Relaxed structures from a DFT study of RuO(EtCp) adsorbed on Ru(10-15)

They can include metastable forms and reference structures, such as a clean host or a free molecule. Learned potentials proposed many of the starting structures, and made any amorphous part.

A slab (C7H9ORu81), relaxed in rev-vdW-DF2 with the first 40 atoms held:
98
Lattice="12.5651 0 0 -1.1695 10.7792 0 0 0 27.5" pbc="T T F"
Ru 6.883 0.747 6
Ru 6.591 3.442 6
Ru 6.299 6.136 6
Ru 6.006 8.831 6
Ru 0.308 0.034 6.134
Ru 0.016 2.728 6.134
Ru -0.276 5.423 6.134
Ru -0.569 8.118 6.134
Ru 4.544 1.856 6.803
Ru 4.252 4.551 6.803
Ru 3.96 7.246 6.803
Ru 3.667 9.941 6.803
Ru 10.535 1.143 6.937
Ru 10.242 3.838 6.937
Ru 9.95 6.533 6.937
Ru 9.657 9.227 6.937
Ru 2.498 0.271 7.607
Ru 2.205 2.966 7.607
Ru 1.913 5.661 7.607
Ru 1.621 8.355 7.607
Ru 8.196 2.252 7.741
Ru 7.903 4.947 7.741
Ru 7.611 7.642 7.741
Ru 7.318 10.337 7.741
Ru 0.159 1.381 8.41
Ru -0.134 4.075 8.41
Ru -0.426 6.77 8.41
Ru -0.718 9.465 8.41
Ru 6.149 0.667 8.544
Ru 5.857 3.362 8.544
Ru 5.564 6.057 8.544
Ru 5.272 8.752 8.544
Ru 10.385 2.49 9.214
Ru 10.092 5.185 9.214
Ru 9.8 7.88 9.214
Ru 9.508 10.574 9.214
Ru 3.81 1.777 9.348
Ru 3.518 4.471 9.348
Ru 3.225 7.166 9.348
Ru 2.933 9.861 9.348
Ru 8.341 0.908 10.014
Ru 8.058 3.604 10.012
Ru 7.766 6.293 10.011
Ru 7.472 8.991 10.011
Ru 1.759 0.192 10.133
Ru 1.469 2.884 10.11
Ru 1.186 5.581 10.12
Ru 0.885 8.255 10.092
Ru 5.99 2.02 10.82
Ru 5.713 4.71 10.791
Ru 5.424 7.409 10.791
Ru 5.109 10.096 10.818
Ru 11.983 1.306 10.939
Ru 11.678 4.003 10.936
Ru 11.106 9.371 10.925
Ru 11.376 6.698 10.954
Ru 3.959 0.437 11.569
Ru 3.636 3.126 11.645
Ru 3.347 5.811 11.643
Ru 3.055 8.511 11.63
Ru 9.346 5.111 11.739
Ru 9.043 7.798 11.722
Ru 8.729 10.491 11.738
Ru 9.616 2.406 11.751
Ru 1.28 4.226 12.322
Ru 1.014 6.914 12.319
Ru 0.728 9.541 12.333
Ru 1.58 1.623 12.415
Ru 7.596 0.828 12.464
Ru 7.257 3.511 12.481
Ru 6.959 6.21 12.475
Ru 6.665 8.918 12.481
Ru 11.876 2.694 13.08
Ru 11.618 5.338 13.092
Ru 10.96 10.738 13.112
Ru 5.031 4.625 13.223
Ru 4.737 7.347 13.215
Ru 11.382 8.101 13.169
Ru 5.247 2.01 13.308
Ru 4.381 9.95 13.303
Ru 2.932 0.227 14.037
H 1.981 7.005 14.546
O 4.81 0.53 14.572
C 0.155 0.158 15.238
C -0.306 8.668 15.233
C 10.819 8.717 15.194
C 0.207 10.089 15.245
C 10.388 10.113 15.168
H 9.366 10.44 15.365
H 10.173 7.906 15.544
H 0.167 1.192 15.585
C 1.888 7.362 15.593
H 2.476 8.291 15.666
H -0.128 6.627 15.85
C 0.429 7.574 15.969
H 0.946 10.309 16.062
H 2.356 6.6 16.234
H 0.376 7.825 17.049

A slab (C7H9ORu81), relaxed in rev-vdW-DF2 with the first 40 atoms held:
98
Lattice="12.5651 0 0 -1.1695 10.7792 0 0 0 27.5" pbc="T T F"
Ru 6.883 0.747 6
Ru 6.591 3.442 6
Ru 6.299 6.136 6
Ru 6.006 8.831 6
Ru 0.308 0.034 6.134
Ru 0.016 2.728 6.134
Ru -0.276 5.423 6.134
Ru -0.569 8.118 6.134
Ru 4.544 1.856 6.803
Ru 4.252 4.551 6.803
Ru 3.96 7.246 6.803
Ru 3.667 9.941 6.803
Ru 10.535 1.143 6.937
Ru 10.242 3.838 6.937
Ru 9.95 6.533 6.937
Ru 9.657 9.227 6.937
Ru 2.498 0.271 7.607
Ru 2.205 2.966 7.607
Ru 1.913 5.661 7.607
Ru 1.621 8.355 7.607
Ru 8.196 2.252 7.741
Ru 7.903 4.947 7.741
Ru 7.611 7.642 7.741
Ru 7.318 10.337 7.741
Ru 0.159 1.381 8.41
Ru -0.134 4.075 8.41
Ru -0.426 6.77 8.41
Ru -0.718 9.465 8.41
Ru 6.149 0.667 8.544
Ru 5.857 3.362 8.544
Ru 5.564 6.057 8.544
Ru 5.272 8.752 8.544
Ru 10.385 2.49 9.214
Ru 10.092 5.185 9.214
Ru 9.8 7.88 9.214
Ru 9.508 10.574 9.214
Ru 3.81 1.777 9.348
Ru 3.518 4.471 9.348
Ru 3.225 7.166 9.348
Ru 2.933 9.861 9.348
Ru 8.35 0.908 10.005
Ru 8.048 3.597 10.003
Ru 7.743 6.293 10.024
Ru 7.46 8.992 10.013
Ru 1.767 0.197 10.11
Ru 1.471 2.89 10.116
Ru 1.173 5.58 10.126
Ru 0.888 8.281 10.123
Ru 5.989 2.007 10.794
Ru 5.713 4.71 10.763
Ru 5.429 7.404 10.807
Ru 5.128 10.101 10.793
Ru 11.962 1.3 10.945
Ru 11.683 3.991 10.934
Ru 11.408 6.694 10.926
Ru 11.099 9.394 10.928
Ru 3.62 3.096 11.624
Ru 3.33 5.829 11.624
Ru 3.916 0.422 11.652
Ru 9.631 2.415 11.722
Ru 9.35 5.049 11.735
Ru 9.037 7.859 11.737
Ru 3.05 8.505 11.656
Ru 8.75 10.487 11.733
Ru 1.56 1.535 12.328
Ru 1.298 4.223 12.332
Ru 1.039 6.932 12.32
Ru 0.723 9.646 12.323
Ru 7.555 0.802 12.462
Ru 7.258 3.509 12.485
Ru 6.673 8.939 12.476
Ru 6.995 6.194 12.589
Ru 11.906 2.666 13.089
Ru 11.521 5.407 13.147
Ru 11.244 7.992 13.138
Ru 11.033 10.728 13.088
Ru 4.86 4.61 13.231
Ru 4.422 10.046 13.215
Ru 5.308 1.898 13.262
Ru 4.68 7.365 13.27
Ru 9.334 6.504 13.819
C 7.516 3.932 14.585
C 7.383 5.432 14.662
O 11.12 6.69 14.721
H 8.446 3.45 14.901
H 5.491 7.896 14.901
C 6.218 3.368 14.967
C 5.986 5.702 15.113
C 5.33 4.448 15.337
H 6.122 2.355 15.403
H 8.139 5.943 15.352
C 5.525 7.012 15.667
H 4.395 4.318 15.882
H 3.394 6.58 15.88
H 6.355 7.438 16.267
C 4.229 6.988 16.47
H 3.952 8.007 16.774
H 4.342 6.377 17.378

A slab (C7H9ORu81), relaxed in rev-vdW-DF2 with the first 40 atoms held:
98
Lattice="12.5651 0 0 -1.1695 10.7792 0 0 0 27.5" pbc="T T F"
Ru 6.883 0.747 6
Ru 6.591 3.442 6
Ru 6.299 6.136 6
Ru 6.006 8.831 6
Ru 0.308 0.034 6.134
Ru 0.016 2.728 6.134
Ru -0.276 5.423 6.134
Ru -0.569 8.118 6.134
Ru 4.544 1.856 6.803
Ru 4.252 4.551 6.803
Ru 3.96 7.246 6.803
Ru 3.667 9.941 6.803
Ru 10.535 1.143 6.937
Ru 10.242 3.838 6.937
Ru 9.95 6.533 6.937
Ru 9.657 9.227 6.937
Ru 2.498 0.271 7.607
Ru 2.205 2.966 7.607
Ru 1.913 5.661 7.607
Ru 1.621 8.355 7.607
Ru 8.196 2.252 7.741
Ru 7.903 4.947 7.741
Ru 7.611 7.642 7.741
Ru 7.318 10.337 7.741
Ru 0.159 1.381 8.41
Ru -0.134 4.075 8.41
Ru -0.426 6.77 8.41
Ru -0.718 9.465 8.41
Ru 6.149 0.667 8.544
Ru 5.857 3.362 8.544
Ru 5.564 6.057 8.544
Ru 5.272 8.752 8.544
Ru 10.385 2.49 9.214
Ru 10.092 5.185 9.214
Ru 9.8 7.88 9.214
Ru 9.508 10.574 9.214
Ru 3.81 1.777 9.348
Ru 3.518 4.471 9.348
Ru 3.225 7.166 9.348
Ru 2.933 9.861 9.348
Ru 8.347 0.905 10.009
Ru 8.056 3.602 10.013
Ru 7.764 6.295 10.008
Ru 7.47 8.991 10.019
Ru 1.763 0.197 10.107
Ru 1.476 2.886 10.113
Ru 1.181 5.574 10.107
Ru 0.881 8.276 10.105
Ru 6.007 2.014 10.79
Ru 5.716 4.714 10.789
Ru 5.406 7.399 10.822
Ru 5.113 10.104 10.818
Ru 11.966 1.302 10.927
Ru 11.671 3.993 10.931
Ru 11.387 6.692 10.94
Ru 11.093 9.377 10.942
Ru 3.923 0.44 11.634
Ru 3.635 3.12 11.646
Ru 3.34 5.803 11.635
Ru 3.051 8.511 11.611
Ru 9.631 2.409 11.742
Ru 9.342 5.107 11.739
Ru 9.032 7.794 11.747
Ru 8.746 10.491 11.747
Ru 1.568 1.533 12.317
Ru 1.28 4.229 12.318
Ru 1.027 6.891 12.319
Ru 0.725 9.656 12.319
Ru 7.556 0.825 12.477
Ru 7.249 3.513 12.477
Ru 6.974 6.21 12.478
Ru 6.718 8.907 12.464
Ru 11.901 2.656 13.08
Ru 11.587 5.318 13.076
Ru 10.987 10.768 13.072
Ru 5.324 1.927 13.22
Ru 5.027 4.65 13.219
Ru 11.373 8.047 13.153
Ru 4.691 7.242 13.298
Ru 4.385 10.099 13.294
Ru 2.219 8.417 14.219
O 4.209 8.64 14.582
H 11.447 8.052 15.003
C 0.058 8.195 15.024
H 0.245 10.432 15.29
H 3.858 0.913 15.432
H 0.764 6.074 15.395
C 0.923 7.141 15.539
C 0.653 9.441 15.487
C 1.964 7.735 16.304
C 1.804 9.165 16.285
C 3.667 0.824 16.517
H 2.646 1.191 16.705
H 2.775 7.199 16.793
H 3.732 9.848 16.854
H 4.366 1.49 17.04
C 2.681 10.16 16.983
H 2.475 10.089 18.067

A slab (C7H9ORu81), relaxed in rev-vdW-DF2 with the first 40 atoms held:
98
Lattice="12.5651 0 0 -1.1695 10.7792 0 0 0 27.5" pbc="T T F"
Ru 6.883 0.747 6
Ru 6.591 3.442 6
Ru 6.299 6.136 6
Ru 6.006 8.831 6
Ru 0.308 0.034 6.134
Ru 0.016 2.728 6.134
Ru -0.276 5.423 6.134
Ru -0.569 8.118 6.134
Ru 4.544 1.856 6.803
Ru 4.252 4.551 6.803
Ru 3.96 7.246 6.803
Ru 3.667 9.941 6.803
Ru 10.535 1.143 6.937
Ru 10.242 3.838 6.937
Ru 9.95 6.533 6.937
Ru 9.657 9.227 6.937
Ru 2.498 0.271 7.607
Ru 2.205 2.966 7.607
Ru 1.913 5.661 7.607
Ru 1.621 8.355 7.607
Ru 8.196 2.252 7.741
Ru 7.903 4.947 7.741
Ru 7.611 7.642 7.741
Ru 7.318 10.337 7.741
Ru 0.159 1.381 8.41
Ru -0.134 4.075 8.41
Ru -0.426 6.77 8.41
Ru -0.718 9.465 8.41
Ru 6.149 0.667 8.544
Ru 5.857 3.362 8.544
Ru 5.564 6.057 8.544
Ru 5.272 8.752 8.544
Ru 10.385 2.49 9.214
Ru 10.092 5.185 9.214
Ru 9.8 7.88 9.214
Ru 9.508 10.574 9.214
Ru 3.81 1.777 9.348
Ru 3.518 4.471 9.348
Ru 3.225 7.166 9.348
Ru 2.933 9.861 9.348
Ru 8.35 0.911 10.01
Ru 8.06 3.599 10.014
Ru 7.763 6.292 10.005
Ru 7.467 8.987 10.014
Ru 1.758 0.207 10.098
Ru 1.478 2.884 10.12
Ru 1.178 5.586 10.111
Ru 0.884 8.275 10.132
Ru 6.006 2.011 10.791
Ru 5.715 4.713 10.792
Ru 5.409 7.398 10.82
Ru 5.112 10.101 10.82
Ru 11.676 3.992 10.94
Ru 11.399 6.679 10.933
Ru 11.095 9.396 10.922
Ru 11.966 1.292 10.95
Ru 3.929 0.428 11.641
Ru 3.638 3.124 11.644
Ru 3.345 5.814 11.648
Ru 3.091 8.509 11.569
Ru 9.639 2.405 11.742
Ru 9.34 5.105 11.742
Ru 9.015 7.798 11.736
Ru 8.737 10.489 11.728
Ru 1.594 1.556 12.313
Ru 1.286 4.231 12.321
Ru 0.704 9.676 12.333
Ru 1.007 6.862 12.414
Ru 7.552 0.814 12.48
Ru 7.249 3.513 12.477
Ru 6.975 6.206 12.48
Ru 6.724 8.908 12.462
Ru 11.906 2.672 13.09
Ru 11.604 5.319 13.083
Ru 11.216 8.03 13.109
Ru 5.322 1.921 13.219
Ru 5.027 4.649 13.223
Ru 11.105 10.704 13.159
Ru 4.698 7.242 13.307
Ru 4.383 10.091 13.302
Ru 2.146 8.492 14.015
O 4.042 8.603 14.592
H 2.466 1.034 15.034
C 0.408 9.031 15.132
C -0.291 10.367 15.146
C -0.687 8.021 15.194
C 10.619 8.691 15.214
C 10.859 10.132 15.248
H 9.66 8.229 15.447
H 0.905 1.692 15.536
H -0.516 7.011 15.568
H 11.31 0.071 15.653
C 1.575 0.824 15.656
H 1.196 8.914 15.939
C 1.998 0.703 17.128
H 1.579 10.69 17.27
H 2.446 1.647 17.471
H 1.134 0.478 17.771

A slab (C7H9ORu81), relaxed in rev-vdW-DF2 with the first 40 atoms held:
98
Lattice="12.5651 0 0 -1.1695 10.7792 0 0 0 27.5" pbc="T T F"
Ru 6.883 0.747 6
Ru 6.591 3.442 6
Ru 6.299 6.136 6
Ru 6.006 8.831 6
Ru 0.308 0.034 6.134
Ru 0.016 2.728 6.134
Ru -0.276 5.423 6.134
Ru -0.569 8.118 6.134
Ru 4.544 1.856 6.803
Ru 4.252 4.551 6.803
Ru 3.96 7.246 6.803
Ru 3.667 9.941 6.803
Ru 10.535 1.143 6.937
Ru 10.242 3.838 6.937
Ru 9.95 6.533 6.937
Ru 9.657 9.227 6.937
Ru 2.498 0.271 7.607
Ru 2.205 2.966 7.607
Ru 1.913 5.661 7.607
Ru 1.621 8.355 7.607
Ru 8.196 2.252 7.741
Ru 7.903 4.947 7.741
Ru 7.611 7.642 7.741
Ru 7.318 10.337 7.741
Ru 0.159 1.381 8.41
Ru -0.134 4.075 8.41
Ru -0.426 6.77 8.41
Ru -0.718 9.465 8.41
Ru 6.149 0.667 8.544
Ru 5.857 3.362 8.544
Ru 5.564 6.057 8.544
Ru 5.272 8.752 8.544
Ru 10.385 2.49 9.214
Ru 10.092 5.185 9.214
Ru 9.8 7.88 9.214
Ru 9.508 10.574 9.214
Ru 3.81 1.777 9.348
Ru 3.518 4.471 9.348
Ru 3.225 7.166 9.348
Ru 2.933 9.861 9.348
Ru 8.347 0.905 10.009
Ru 8.056 3.602 10.012
Ru 7.764 6.294 10.008
Ru 7.47 8.992 10.019
Ru 1.763 0.197 10.108
Ru 1.476 2.887 10.113
Ru 1.181 5.574 10.107
Ru 0.881 8.277 10.106
Ru 6.008 2.013 10.789
Ru 5.716 4.714 10.789
Ru 5.407 7.399 10.821
Ru 5.112 10.103 10.82
Ru 11.966 1.302 10.928
Ru 11.671 3.992 10.931
Ru 11.387 6.692 10.941
Ru 11.093 9.377 10.941
Ru 3.922 0.438 11.634
Ru 3.635 3.12 11.646
Ru 3.34 5.802 11.634
Ru 3.051 8.511 11.611
Ru 9.63 2.408 11.743
Ru 9.343 5.107 11.738
Ru 9.031 7.793 11.747
Ru 8.746 10.49 11.747
Ru 1.568 1.534 12.318
Ru 1.28 4.229 12.317
Ru 1.027 6.895 12.318
Ru 0.724 9.658 12.32
Ru 7.557 0.826 12.476
Ru 7.248 3.511 12.477
Ru 6.973 6.21 12.478
Ru 6.718 8.908 12.464
Ru 11.9 2.656 13.08
Ru 11.585 5.317 13.075
Ru 10.988 10.767 13.073
Ru 5.323 1.925 13.219
Ru 5.027 4.649 13.219
Ru 11.372 8.049 13.154
Ru 4.694 7.241 13.296
Ru 4.382 10.1 13.297
Ru 2.224 8.424 14.22
O 4.214 8.633 14.58
H 11.441 8.039 15
C 0.056 8.168 15.016
H 0.751 6.03 15.305
H 0.269 10.396 15.37
C 0.919 7.092 15.487
C 0.663 9.393 15.523
C 1.979 7.629 16.28
C 1.809 9.057 16.297
H 3.222 5.91 16.435
H 2.477 9.766 16.782
C 3.036 6.845 16.99
H 3.979 7.414 16.976
C 2.629 6.529 18.436
H 1.702 5.938 18.465
H 3.417 5.953 18.941
H 2.46 7.451 19.01
